Relaxed structures: Cmcm CaAg(010) on Pmc21 AlGaN2(110) [wurtzite (10-10)]

5 cells of CaAg(010) on 3 of AlGaN2(110), with [10-1] along [1-10]; the film is strained by +3.3% and −0.7% in the plane and −1.2% along its normal. The learned potential PET-MAD placed the film on the substrate, for up to three pairs of terminations. DFT then relaxed up to 6 Å on each side of the interface, with the rest of the substrate held and the rest of the film rigid, and the same atoms of each slab alone.

The interface (30 Ag, 42 Al, 30 Ca, 42 Ga and 84 N atoms), relaxed in r2SCAN+rVV10:
228
Lattice="0 6.2776 0 -15.2632 0 0 0 0 48" pbc="T T F"
N -14.599 0.733 7.247
N -9.511 0.733 7.247
N -4.424 0.733 7.247
N -14.666 3.94 7.245
N -9.578 3.94 7.245
N -4.49 3.94 7.245
Al -12.853 0.768 7.469
Al -7.765 0.768 7.469
Al -2.677 0.768 7.469
Ga -12.872 3.917 7.469
Ga -7.784 3.917 7.469
Ga -2.696 3.917 7.469
Ga -15.234 2.321 8.021
Ga -10.147 2.321 8.021
Ga -5.059 2.321 8.021
Al -15.242 5.492 8.028
Al -10.155 5.492 8.028
Al -5.067 5.492 8.028
N -12.101 2.312 8.121
N -7.013 2.312 8.121
N -1.926 2.312 8.121
N -12.045 5.51 8.06
N -6.957 5.51 8.06
N -1.869 5.51 8.06
N -14.608 2.307 9.942
N -9.52 2.307 9.942
N -4.433 2.307 9.942
N -14.685 5.511 9.901
N -9.598 5.511 9.901
N -4.51 5.511 9.901
Al -12.729 2.336 9.962
Al -7.641 2.336 9.962
Al -2.553 2.336 9.962
Ga -12.74 5.49 9.961
Ga -7.652 5.49 9.961
Ga -2.564 5.49 9.961
Al -15.25 0.778 10.813
N -12.06 0.804 10.803
Al -10.162 0.778 10.813
N -6.972 0.804 10.803
Al -5.074 0.778 10.813
N -1.885 0.804 10.803
Ga -15.247 3.901 10.815
N -12.126 3.882 10.839
Ga -10.159 3.901 10.815
N -7.039 3.882 10.839
Ga -5.071 3.901 10.815
N -1.951 3.882 10.839
N -14.683 0.807 12.618
Ga -12.722 0.782 12.632
N -9.595 0.807 12.618
Ga -7.634 0.782 12.632
N -4.507 0.807 12.618
Ga -2.546 0.782 12.632
Al -12.72 3.909 12.639
Al -7.632 3.909 12.639
Al -2.544 3.909 12.639
N -14.608 3.876 12.658
N -9.52 3.876 12.658
N -4.433 3.876 12.658
Al -10.176 2.348 13.541
Al -5.088 2.348 13.541
Al 0 2.348 13.541
N -12.064 2.38 13.523
N -6.976 2.38 13.523
N -1.889 2.38 13.523
Ga -10.178 5.475 13.548
Ga -5.09 5.475 13.548
Ga -0.002 5.475 13.548
N -12.139 5.449 13.563
N -7.051 5.449 13.563
N -1.963 5.449 13.563
N -14.683 2.379 15.338
N -9.595 2.379 15.338
N -4.507 2.379 15.338
Ga -12.722 2.354 15.352
Ga -7.634 2.354 15.352
Ga -2.546 2.354 15.352
N -14.608 5.448 15.378
N -9.52 5.448 15.378
N -4.433 5.448 15.378
Al -12.72 5.481 15.359
Al -7.632 5.481 15.359
Al -2.544 5.481 15.359
N -12.064 3.952 16.242
N -6.976 3.952 16.242
N -1.889 3.952 16.242
N -12.139 0.744 16.283
N -7.051 0.744 16.283
N -1.963 0.744 16.283
Ga -10.178 0.769 16.268
Ga -5.09 0.769 16.268
Ga -0.002 0.769 16.268
Al -10.176 3.92 16.261
Al -5.088 3.92 16.261
Al 0 3.92 16.261
N -14.608 0.743 18.098
N -9.52 0.743 18.098
N -4.433 0.743 18.098
Al -12.72 0.775 18.079
Al -7.632 0.775 18.079
Al -2.544 0.775 18.079
Ga -12.722 3.926 18.072
Ga -7.634 3.926 18.072
Ga -2.546 3.926 18.072
N -14.683 3.951 18.058
N -9.595 3.951 18.058
N -4.507 3.951 18.058
N -12.139 2.316 19.003
Ga -10.178 2.341 18.988
N -7.051 2.316 19.003
Ga -5.09 2.341 18.988
N -1.963 2.316 19.003
Ga -0.002 2.341 18.988
N -12.064 5.524 18.962
Al -10.176 5.492 18.981
N -6.976 5.524 18.962
Al -5.088 5.492 18.981
N -1.889 5.524 18.962
Al 0 5.492 18.981
N -14.617 2.33 20.832
Al -12.729 2.343 20.79
N -9.525 2.319 20.824
N -4.439 2.321 20.829
Al -7.634 2.352 20.782
Al -2.545 2.359 20.8
N -14.681 5.495 20.787
Ga -12.727 5.493 20.782
N -9.591 5.523 20.782
Ga -7.634 5.493 20.774
N -4.505 5.511 20.785
Ga -2.544 5.468 20.794
N -6.976 0.818 21.643
N -1.894 0.809 21.613
N -12.064 0.813 21.661
Al -10.18 0.783 21.711
Al -5.087 0.777 21.701
Al -0.014 0.77 21.669
N -12.138 3.884 21.698
Ga -10.181 3.922 21.707
N -7.042 3.889 21.692
Ga -5.076 3.917 21.743
N -1.974 3.88 21.768
Ga -0.023 3.918 21.771
N -14.676 0.787 23.439
Ga -7.638 0.791 23.431
Ga -2.557 0.771 23.41
Ga -12.742 0.767 23.466
N -9.591 0.818 23.522
N -4.529 0.798 23.514
Al -12.676 3.909 23.486
N -9.519 3.902 23.546
Al -7.629 3.927 23.46
N -4.457 3.889 23.605
Al -2.545 3.91 23.647
N -14.586 3.881 23.695
Al -0.094 2.277 24.318
Al -5.128 2.339 24.414
N -1.917 2.315 24.407
Al -10.199 2.383 24.401
N -7.022 2.397 24.434
N -12.141 5.442 24.446
N -7.087 5.471 24.429
N -1.985 5.509 24.403
N -12.089 2.373 24.453
Ga -10.144 5.459 24.565
Ga -5.094 5.49 24.566
Ga -0.062 5.549 24.583
Ca -12.05 0.725 26.207
Ca -7.5 0.823 26.215
Ca -2.295 0.757 26.192
Ca -13.219 3.892 26.251
Ca -7.338 3.962 26.291
Ag -14.725 0.55 26.897
Ag -4.84 2.011 27.17
Ag -10.134 2.807 27.164
Ag -4.665 5.167 27.207
Ag -9.81 5.573 27.239
Ag -12.056 4.906 28.904
Ag -0.418 2.02 28.971
Ag -2.858 0.203 29.099
Ag -8.843 1.213 29.053
Ag -6.448 3.207 29.093
Ca -15.173 5.204 29.526
Ca -12.364 1.759 29.64
Ca -3.271 3.261 29.586
Ca -6.014 0.185 29.686
Ca -9.206 4.243 29.866
Ca -9.234 1.033 32.113
Ca -0.076 2.288 32.113
Ca -6.181 3.544 32.113
Ca -12.287 4.799 32.113
Ca -3.129 6.055 32.113
Ag -6.181 0.406 32.879
Ag -12.286 1.661 32.879
Ag -3.128 2.917 32.879
Ag -9.233 4.172 32.879
Ag -0.076 5.428 32.879
Ag -1.603 1.032 34.503
Ag -7.708 2.288 34.503
Ag -13.813 3.543 34.503
Ag -4.655 4.799 34.503
Ag -10.761 6.054 34.503
Ca -13.813 0.404 35.269
Ca -4.655 1.66 35.269
Ca -10.761 2.915 35.269
Ca -1.603 4.171 35.269
Ca -7.708 5.426 35.269
Ca -1.601 1.036 37.659
Ca -7.706 2.291 37.659
Ca -13.811 3.547 37.659
Ca -4.653 4.802 37.659
Ca -10.758 6.058 37.659
Ag -13.812 0.412 38.412
Ag -4.654 1.667 38.412
Ag -10.76 2.923 38.412
Ag -1.602 4.178 38.412
Ag -7.707 5.434 38.412
Ag -9.233 1.039 40
Ag -0.075 2.295 40
Ag -6.18 3.55 40
Ag -12.286 4.806 40
Ag -3.128 6.061 40
Ca -6.179 0.409 40.755
Ca -12.285 1.664 40.755
Ca -3.127 2.92 40.755
Ca -9.232 4.175 40.755
Ca -0.074 5.431 40.755

The strained slab of Cmcm CaAg(010) alone (30 Ag and 30 Ca atoms), relaxed in r2SCAN+rVV10:
60
Lattice="0 6.2776 0 -15.2632 0 0 0 0 28" pbc="T T F"
Ca -1.659 0.935 6.951
Ca -7.764 2.191 6.951
Ca -13.869 3.446 6.951
Ca -4.711 4.702 6.951
Ca -10.817 5.958 6.951
Ag -13.869 0.307 7.686
Ag -4.711 1.563 7.686
Ag -10.816 2.818 7.686
Ag -1.659 4.074 7.686
Ag -7.764 5.33 7.686
Ag -9.29 0.935 9.259
Ag -0.132 2.191 9.259
Ag -6.237 3.446 9.259
Ag -12.343 4.702 9.259
Ag -3.185 5.957 9.259
Ca -6.238 0.308 10.036
Ca -12.343 1.563 10.036
Ca -3.185 2.819 10.036
Ca -9.291 4.074 10.036
Ca -0.133 5.33 10.036
Ca -9.291 0.938 12.422
Ca -0.134 2.193 12.422
Ca -6.239 3.449 12.422
Ca -12.344 4.704 12.422
Ca -3.186 5.96 12.422
Ag -6.239 0.31 13.189
Ag -12.344 1.566 13.189
Ag -3.186 2.821 13.189
Ag -9.291 4.077 13.189
Ag -0.133 5.332 13.189
Ag -1.66 0.937 14.812
Ag -7.766 2.193 14.812
Ag -13.871 3.448 14.812
Ag -4.713 4.704 14.812
Ag -10.818 5.959 14.812
Ca -13.871 0.309 15.579
Ca -4.713 1.564 15.579
Ca -10.818 2.82 15.579
Ca -1.66 4.076 15.579
Ca -7.766 5.331 15.579
Ca -1.658 0.94 17.969
Ca -7.763 2.196 17.969
Ca -13.869 3.451 17.969
Ca -4.711 4.707 17.969
Ca -10.816 5.962 17.969
Ag -13.87 0.316 18.721
Ag -4.712 1.572 18.721
Ag -10.817 2.827 18.721
Ag -1.659 4.083 18.721
Ag -7.765 5.338 18.721
Ag -9.291 0.944 20.31
Ag -0.133 2.2 20.31
Ag -6.238 3.455 20.31
Ag -12.343 4.711 20.31
Ag -3.185 5.966 20.31
Ca -6.237 0.313 21.065
Ca -12.342 1.569 21.065
Ca -3.184 2.825 21.065
Ca -9.29 4.08 21.065
Ca -0.132 5.336 21.065
